Relaxed structures: P63/mcm Y5Ge3(0001) on P63/mcm Y5Si3(0001)

1 cell of Y5Ge3(0001) on 1 of Y5Si3(0001), with [11-20] along [11-20]; the film is strained by −0.4% and −0.4% in the plane and +0.4% along its normal. The learned potential PET-MAD placed the film on the substrate, for up to three pairs of terminations. DFT then relaxed up to 6 Å on each side of the interface, with the rest of the substrate held and the rest of the film rigid, and the same atoms of each slab alone.

The interface (12 Ge, 12 Si and 40 Y atoms), relaxed in r2SCAN+rVV10:
64
Lattice="8.4368 0 0 -4.2184 7.3065 0 0 0 38.4" pbc="T T F"
Y 1.134 1.966 7.291
Y -3.084 5.344 7.288
Y 1.949 7.305 7.29
Si 3.157 -0.001 7.373
Si 6.857 2.733 7.374
Si 2.64 4.569 7.377
Y 4.22 2.434 8.619
Y -0.001 4.87 8.618
Y 2.092 0 10.322
Si 5.141 0.001 10.303
Y -1.044 1.811 10.324
Si 1.652 2.855 10.299
Si -2.567 4.451 10.302
Y 3.173 5.497 10.322
Y 4.218 2.435 11.889
Y 0 4.871 11.889
Y 1.032 1.785 13.488
Si 6.767 2.884 13.496
Si 2.561 4.435 13.498
Y 5.242 5.53 13.488
Si -0.885 7.302 13.497
Y 2.169 7.304 13.488
Y 4.224 2.435 15.081
Y -0.003 4.874 15.081
Y 2.052 0.007 16.662
Si 5.113 0.004 16.682
Y -1.018 1.779 16.661
Si 1.658 2.87 16.68
Si -2.552 4.43 16.679
Y 3.189 5.522 16.661
Y 4.225 2.438 18.262
Y -0.003 4.874 18.263
Ge 3.325 0 19.875
Y 6.394 -0.001 19.852
Y 1.031 1.786 19.853
Ge -1.661 2.879 19.879
Ge 2.563 4.439 19.878
Y -3.196 5.536 19.858
Y 4.228 2.433 21.485
Y -0.002 4.882 21.485
Y 2.046 0.005 23.059
Ge 5.115 0.006 23.091
Y -1.018 1.774 23.058
Ge 1.658 2.873 23.086
Ge -2.551 4.433 23.087
Y 3.192 5.527 23.061
Y 4.221 2.439 24.699
Y 0.002 4.875 24.699
Y 6.395 0.002 26.223
Y 1.023 1.772 26.221
Y -3.195 5.543 26.223
Ge -1.661 2.889 26.349
Ge 2.556 4.428 26.349
Ge 3.333 0.006 26.354
Y 4.216 2.444 27.959
Y 0.003 4.875 27.96
Y 2.048 0.003 29.422
Y -1.021 1.775 29.418
Y 3.198 5.54 29.427
Ge 5.006 0.004 29.765
Ge 1.715 2.977 29.771
Ge -2.504 4.339 29.76
Y 4.221 2.437 31.138
Y -0.005 4.874 31.139

The strained slab of P63/mcm Y5Ge3(0001) alone (12 Ge and 20 Y atoms), relaxed in r2SCAN+rVV10:
32
Lattice="8.4368 0 0 -4.2184 7.3065 0 0 0 25.6" pbc="T T F"
Y 6.201 0.003 7.242
Y 1.123 1.95 7.24
Y -3.102 5.375 7.242
Ge 3.192 0.009 7.296
Ge -1.593 2.771 7.295
Ge 2.622 4.546 7.329
Y 4.229 2.435 8.58
Y -0.01 4.882 8.58
Y 2.066 0.008 10.283
Ge 5.108 0.002 10.345
Y -1.03 1.796 10.284
Ge 1.665 2.889 10.332
Ge -2.556 4.427 10.345
Y 3.182 5.516 10.3
Y 4.218 2.439 11.94
Y -0.001 4.875 11.94
Y 6.392 0.003 13.463
Y 1.021 1.772 13.462
Y -3.198 5.543 13.464
Ge 3.33 0.007 13.595
Ge -1.664 2.889 13.59
Ge 2.554 4.429 13.59
Y 4.213 2.444 15.2
Y 0.001 4.875 15.201
Y 2.046 0.004 16.663
Y -1.023 1.775 16.659
Y 3.196 5.54 16.668
Ge 5.004 0.004 17.006
Ge 1.712 2.977 17.012
Ge 5.93 4.34 17.001
Y 4.219 2.437 18.379
Y -0.007 4.874 18.379

The interface (12 Ge, 12 Si and 40 Y atoms), relaxed in r2SCAN+rVV10:
64
Lattice="8.4368 0 0 -4.2184 7.3065 0 0 0 38.4" pbc="T T F"
Y 4.219 2.435 6.599
Si 3.308 0.134 8.062
Si 6.665 2.792 8.059
Si 2.684 4.371 8.056
Y 1.001 1.861 8.203
Y -3.102 5.506 8.202
Y 2.105 7.242 8.2
Y 0.001 4.868 9.454
Y 4.218 2.435 9.701
Y 2.071 0.002 11.216
Y 7.4 1.791 11.217
Si 1.621 2.872 11.165
Si -2.537 4.468 11.162
Y 3.185 5.513 11.218
Si 0.923 7.272 11.163
Y 4.218 2.435 12.771
Y 0 4.871 12.771
Y 1.028 1.791 14.367
Si 6.774 2.876 14.366
Si 2.568 4.443 14.371
Y -3.191 5.528 14.367
Si -0.895 7.304 14.368
Y 2.165 7.301 14.362
Y 4.229 2.425 15.95
Y -0.008 4.882 15.955
Y 2.052 0.005 17.536
Y -1.021 1.778 17.528
Si 1.655 2.866 17.541
Si -2.555 4.432 17.546
Y 3.188 5.524 17.523
Si 5.113 0.006 17.562
Y 4.22 2.447 19.127
Y -0.002 4.866 19.128
Ge 3.324 0.001 20.733
Y 6.391 0 20.714
Y 1.027 1.784 20.729
Ge -1.663 2.881 20.747
Y 5.236 5.538 20.727
Ge 2.56 4.441 20.754
Y 4.228 2.425 22.345
Y -0.013 4.891 22.35
Y 2.042 0.009 23.943
Y -1.023 1.774 23.936
Ge 1.652 2.873 23.948
Y 3.193 5.526 23.933
Ge 5.112 0.008 23.958
Ge -2.556 4.432 23.956
Y 4.218 2.439 25.567
Y -0.002 4.874 25.567
Y 6.384 0.006 27.118
Y 1.028 1.778 27.117
Y 5.241 5.529 27.119
Ge 3.316 0.032 27.184
Ge 6.756 2.862 27.183
Ge 2.584 4.425 27.18
Y 0.002 4.871 28.68
Y 4.215 2.437 28.951
Y 2.104 0.079 30.201
Y 7.317 1.785 30.201
Y 3.231 5.451 30.206
Ge 1.555 2.946 30.355
Ge -2.445 4.491 30.352
Ge 0.893 7.181 30.352
Y -0.004 4.874 31.824

The strained slab of P63/mcm Y5Ge3(0001) alone (12 Ge and 20 Y atoms), relaxed in r2SCAN+rVV10:
32
Lattice="8.4368 0 0 -4.2184 7.3065 0 0 0 25.6" pbc="T T F"
Y 4.229 2.433 6.507
Ge 2.667 4.378 7.945
Ge 3.312 0.122 7.968
Ge 6.674 2.805 7.973
Y 1.008 1.869 8.179
Y -3.097 5.513 8.174
Y 2.095 7.23 8.173
Y -0.007 4.873 9.455
Y 4.216 2.445 9.679
Y 2.062 0.008 11.232
Y 7.395 1.789 11.227
Ge 1.624 2.882 11.18
Ge -2.535 4.447 11.179
Y 3.181 5.511 11.236
Ge 0.896 7.289 11.173
Y 4.214 2.439 12.806
Y -0.005 4.875 12.806
Ge 3.312 0.033 14.423
Y 6.381 0.007 14.358
Y 1.025 1.779 14.357
Ge 6.752 2.863 14.422
Ge 2.581 4.426 14.419
Y 5.238 5.53 14.358
Y -0.002 4.872 15.92
Y 4.212 2.438 16.19
Y 2.1 0.08 17.441
Y 7.314 1.786 17.44
Y 3.228 5.452 17.445
Ge 1.551 2.947 17.595
Ge -2.448 4.492 17.592
Ge 0.89 7.182 17.591
Y -0.007 4.875 19.064

The interface (12 Ge, 12 Si and 40 Y atoms), relaxed in r2SCAN+rVV10:
64
Lattice="8.4368 0 0 -4.2184 7.3065 0 0 0 38.4" pbc="T T F"
Y 4.214 2.443 7.306
Y -0.003 4.863 7.305
Si 6.734 2.942 8.766
Si 2.519 4.362 8.769
Si -0.821 7.302 8.763
Y 6.372 0 9.005
Y 1.031 1.79 9.01
Y -3.186 5.518 9.02
Y 4.217 2.433 10.445
Y 0.006 4.868 10.444
Si 5.135 0.001 12.006
Si 1.654 2.859 12.006
Si -2.564 4.447 12.003
Y -1.032 1.788 12.064
Y 3.186 5.518 12.066
Y -2.151 7.306 12.065
Y 4.218 2.435 13.628
Y 0 4.871 13.628
Y 1.033 1.789 15.211
Si 6.773 2.88 15.216
Si 2.564 4.441 15.217
Y -3.194 5.531 15.215
Si -0.892 7.306 15.221
Y 2.168 7.306 15.217
Y 4.224 2.438 16.799
Y -0.004 4.87 16.799
Y 2.05 0.005 18.372
Si 5.115 0.006 18.388
Y -1.021 1.779 18.381
Si 1.655 2.869 18.401
Si -2.553 4.433 18.401
Y 3.188 5.521 18.381
Y 4.223 2.426 19.976
Y -0.001 4.886 19.975
Ge 3.328 0.002 21.603
Y 1.031 1.785 21.57
Ge -1.662 2.883 21.587
Ge 2.562 4.437 21.591
Y 5.238 5.538 21.57
Y 2.177 7.305 21.584
Y 4.229 2.447 23.2
Y -0.004 4.868 23.2
Y 2.044 0.008 24.798
Ge 5.109 0.008 24.802
Y -1.012 1.77 24.808
Ge 1.666 2.882 24.806
Ge -2.546 4.428 24.811
Y 3.198 5.538 24.805
Y 4.222 2.439 26.428
Y 0.003 4.875 26.428
Ge 3.32 0.006 28.043
Y 6.37 0.003 28.024
Y 1.039 1.796 28.024
Ge -1.652 2.876 28.039
Ge 2.565 4.441 28.038
Y -3.178 5.519 28.023
Y 4.22 2.438 29.722
Y 0.003 4.872 29.723
Ge 5.264 0.004 30.992
Ge 1.589 2.75 30.995
Ge -2.629 4.56 30.991
Y 2.291 0.001 31.129
Y -1.14 1.983 31.13
Y 3.078 5.33 31.126

The strained slab of P63/mcm Y5Ge3(0001) alone (12 Ge and 20 Y atoms), relaxed in r2SCAN+rVV10:
32
Lattice="8.4368 0 0 -4.2184 7.3065 0 0 0 25.6" pbc="T T F"
Y 4.261 2.433 7.213
Y -0.025 4.902 7.213
Ge 2.544 4.405 8.626
Ge 3.368 0.005 8.652
Ge -1.677 2.917 8.655
Y 6.346 0.002 9.034
Y -3.17 5.497 9.034
Y 1.062 1.836 9.051
Y 4.221 2.428 10.412
Y -0.006 4.869 10.412
Ge 5.119 0.003 12.021
Ge 1.654 2.862 12.032
Ge -2.556 4.434 12.02
Y 7.407 1.779 12.12
Y 3.184 5.514 12.115
Y -2.161 7.304 12.122
Y 4.221 2.439 13.665
Y 0.003 4.875 13.666
Ge 3.32 0.006 15.28
Y 6.37 0.003 15.262
Y 1.039 1.796 15.262
Ge -1.653 2.876 15.277
Ge 2.565 4.44 15.276
Y -3.179 5.518 15.26
Y 4.22 2.438 16.96
Y 0.002 4.872 16.961
Ge 5.263 0.003 18.23
Ge 1.588 2.749 18.233
Ge -2.63 4.56 18.229
Y 2.29 0.001 18.366
Y -1.14 1.982 18.368
Y 3.077 5.33 18.363
